Relaxed surfaces of Ta3Ga2N (P4132)

Miller indices refer to the conventional cell with roughly a = 7.0 Å. A slab's termination, or an adsorbate's site, needn't be the most stable one. Unless it was free, the lattice is the bulk crystal's, which may come from another functional.

A (111) slab with CO added as an adsorbate (CGa24N12OTa36), relaxed in RPBE with the first 36 atoms held:
74
Lattice="9.9935 0 0 4.9967 8.6546 0 0 0 26.6805" pbc="T T F"
Ga 0 0 6.198
Ta 7.144 0.758 6.717
Ta 2.081 2.088 6.717
Ta 5.765 5.808 6.717
Ga 4.997 2.885 6.817
N 9.993 5.77 6.881
Ga 4.271 0.349 7.118
Ga 7.556 3.524 7.118
Ga 3.163 4.781 7.118
Ta 10.498 4.12 7.946
Ta 8.312 6.157 7.946
Ta 11.17 7.032 7.946
Ta 9.165 1.5 8.531
Ta 14.105 7.188 8.531
Ta 6.71 8.622 8.531
N 7.533 0.036 8.618
N 1.262 2.113 8.618
N 6.196 6.506 8.618
Ta 6.236 1.694 9.248
Ta 3.346 2.407 9.248
Ta 5.408 4.554 9.248
Ga 8.182 3.931 9.821
Ga 12.492 5.121 9.821
Ga 9.306 8.258 9.821
Ga 9.993 5.77 10.28
N 4.997 2.885 10.611
Ta 10.792 2.885 10.611
Ta 7.096 6.52 10.611
Ta 12.092 7.904 10.611
Ga 0 0 10.943
Ga 2.498 0.649 11.402
Ga 8.182 1.839 11.402
Ga 4.31 6.166 11.402
Ta 5.396 1.212 11.999
Ta 3.348 3.375 11.999
Ta 6.246 4.067 11.999
N 11.232 3.598 12.64
Ta 9.147 4.295 12.645
N 7.501 5.781 12.642
Ta 11.702 5.77 12.647
Ta 9.152 7.245 12.656
N 11.26 7.933 12.654
Ta 10.376 1.661 13.347
Ta 6.247 7.486 13.338
Ta 13.366 8.158 13.346
Ga 3.161 1.046 13.92
Ga 7.503 2.215 13.909
Ga 4.324 5.385 13.913
Ga 4.995 2.877 14.315
Ta 7.039 4.99 14.643
Ta 5.803 0.056 14.666
Ta 2.11 3.632 14.666
N 0.015 0.003 14.807
Ga 10.001 5.792 15.052
Ga 9.286 3.328 15.433
Ga 12.482 6.402 15.447
Ga 8.229 7.589 15.448
Ta 8.269 0.362 16.199
Ta 1.161 1.33 16.211
Ta 5.552 6.958 16.185
Ta 4.092 1.468 16.614
Ta 6.664 2.808 16.59
Ta 4.26 4.359 16.585
N 6.159 0.765 16.83
N 2.6 2.954 16.798
N 6.292 4.93 16.791
Ta 11.259 4.447 17.226
Ta 8.305 5.332 17.325
Ta 10.6 7.526 17.4
Ga 9.165 2.572 17.879
Ga 13.229 6.616 17.874
Ga 7.555 8.127 17.873
C 9.556 6.045 18.741
O 10.265 6.843 19.446

A (111) slab with CO added as an adsorbate (CGa24N12OTa36), relaxed in RPBE with the first 36 atoms held:
74
Lattice="9.9935 0 0 4.9967 8.6546 0 0 0 26.6805" pbc="T T F"
Ga 0 0 6.198
Ta 7.144 0.758 6.717
Ta 2.081 2.088 6.717
Ta 5.765 5.808 6.717
Ga 4.997 2.885 6.817
N 9.993 5.77 6.881
Ga 4.271 0.349 7.118
Ga 7.556 3.524 7.118
Ga 3.163 4.781 7.118
Ta 10.498 4.12 7.946
Ta 8.312 6.157 7.946
Ta 11.17 7.032 7.946
Ta 9.165 1.5 8.531
Ta 14.105 7.188 8.531
Ta 6.71 8.622 8.531
N 7.533 0.036 8.618
N 1.262 2.113 8.618
N 6.196 6.506 8.618
Ta 6.236 1.694 9.248
Ta 3.346 2.407 9.248
Ta 5.408 4.554 9.248
Ga 8.182 3.931 9.821
Ga 12.492 5.121 9.821
Ga 9.306 8.258 9.821
Ga 9.993 5.77 10.28
N 4.997 2.885 10.611
Ta 10.792 2.885 10.611
Ta 7.096 6.52 10.611
Ta 12.092 7.904 10.611
Ga 0 0 10.943
Ga 2.498 0.649 11.402
Ga 8.182 1.839 11.402
Ga 4.31 6.166 11.402
Ta 5.396 1.212 11.999
Ta 3.348 3.375 11.999
Ta 6.246 4.067 11.999
N 11.238 3.601 12.646
Ta 9.149 4.295 12.645
N 7.498 5.78 12.639
Ta 9.144 7.249 12.647
N 11.26 7.935 12.642
Ta 11.7 5.779 12.658
Ta 6.242 7.486 13.333
Ta 13.37 8.16 13.342
Ta 10.375 1.665 13.362
Ga 3.162 1.045 13.922
Ga 7.503 2.211 13.914
Ga 4.317 5.392 13.915
Ga 4.99 2.878 14.315
Ta 7.054 4.98 14.634
Ta 5.797 0.011 14.672
Ta 2.135 3.628 14.667
N 0.028 0.002 14.808
Ga 10.005 5.777 15.043
Ga 9.292 3.328 15.464
Ga 12.472 6.399 15.471
Ga 8.236 7.602 15.451
Ta 8.271 0.397 16.171
Ta 1.156 1.348 16.232
Ta 5.583 6.967 16.191
Ta 4.083 1.483 16.608
Ta 6.645 2.82 16.609
Ta 4.209 4.375 16.604
N 6.125 0.75 16.783
N 2.564 2.97 16.795
N 6.24 4.93 16.755
Ta 11.256 4.485 17.311
Ta 8.226 5.377 17.284
Ta 10.571 7.502 17.337
Ga 9.133 2.515 17.905
Ga 13.339 6.746 17.856
Ga 7.599 8.146 17.892
C 9.682 5.681 18.589
O 10.853 5.929 19.088

A (111) slab with CO added as an adsorbate (CGa24N12OTa36), relaxed in RPBE with the first 36 atoms held:
74
Lattice="9.9935 0 0 4.9967 8.6546 0 0 0 26.6805" pbc="T T F"
Ga 9.17 2.664 6.274
Ga 13.095 6.61 6.274
Ga 7.715 8.036 6.274
Ta 11.254 4.47 6.944
Ta 8.238 5.328 6.944
Ta 10.489 7.511 6.944
N 6.143 0.755 7.36
N 2.579 2.957 7.36
N 6.268 4.942 7.36
Ta 4.077 1.494 7.577
Ta 6.661 2.784 7.577
Ta 4.252 4.377 7.577
Ta 8.295 0.374 7.991
Ta 1.173 1.284 7.991
Ta 5.522 6.997 7.991
Ga 9.299 3.296 8.747
Ga 12.483 6.405 8.747
Ga 8.199 7.608 8.747
Ga 9.993 5.77 9.143
N 0 0 9.425
Ta 5.802 0.039 9.507
Ta 2.13 3.611 9.507
Ta 7.059 5.005 9.507
Ga 4.997 2.885 9.821
Ga 3.185 1.046 10.28
Ga 7.495 2.236 10.28
Ga 4.31 5.373 10.28
Ta 10.393 1.673 10.877
Ta 6.246 7.472 10.877
Ta 13.342 8.164 10.877
N 11.243 3.606 11.529
Ta 9.144 4.298 11.529
N 7.495 5.77 11.529
Ta 11.693 5.77 11.529
Ta 9.144 7.242 11.529
N 11.243 7.933 11.529
Ta 5.402 1.216 12.182
Ta 3.346 3.374 12.187
Ta 6.247 4.074 12.185
Ga 2.508 0.633 12.778
Ga 8.19 1.856 12.777
Ga 4.295 6.164 12.782
Ga 4.993 8.648 13.26
N 5 2.884 13.553
Ta 10.804 2.871 13.57
Ta 7.095 6.511 13.58
Ta 12.09 7.914 13.567
Ga 9.993 5.771 13.883
Ga 12.523 5.126 14.448
Ga 8.166 3.912 14.455
Ga 9.286 8.286 14.452
Ta 6.238 1.697 14.929
Ta 3.35 2.402 14.934
Ta 5.398 4.551 14.919
N 7.527 0.046 15.559
N 1.267 2.117 15.575
N 6.171 6.498 15.594
Ta 9.163 1.504 15.665
Ta 14.091 7.198 15.679
Ta 6.69 8.617 15.656
Ta 10.503 4.125 16.24
Ta 11.161 7.042 16.241
Ta 8.299 6.166 16.269
Ga 4.251 0.343 17.127
Ga 7.547 3.51 17.113
Ga 3.192 4.794 17.095
Ga 4.998 2.871 17.34
N 10.011 5.765 17.301
Ta 7.155 0.748 17.473
Ta 2.088 2.113 17.473
Ta 5.831 5.816 17.564
Ga 9.984 0.008 17.988
C 7.191 6.19 19.12
O 7.906 6.429 20.016
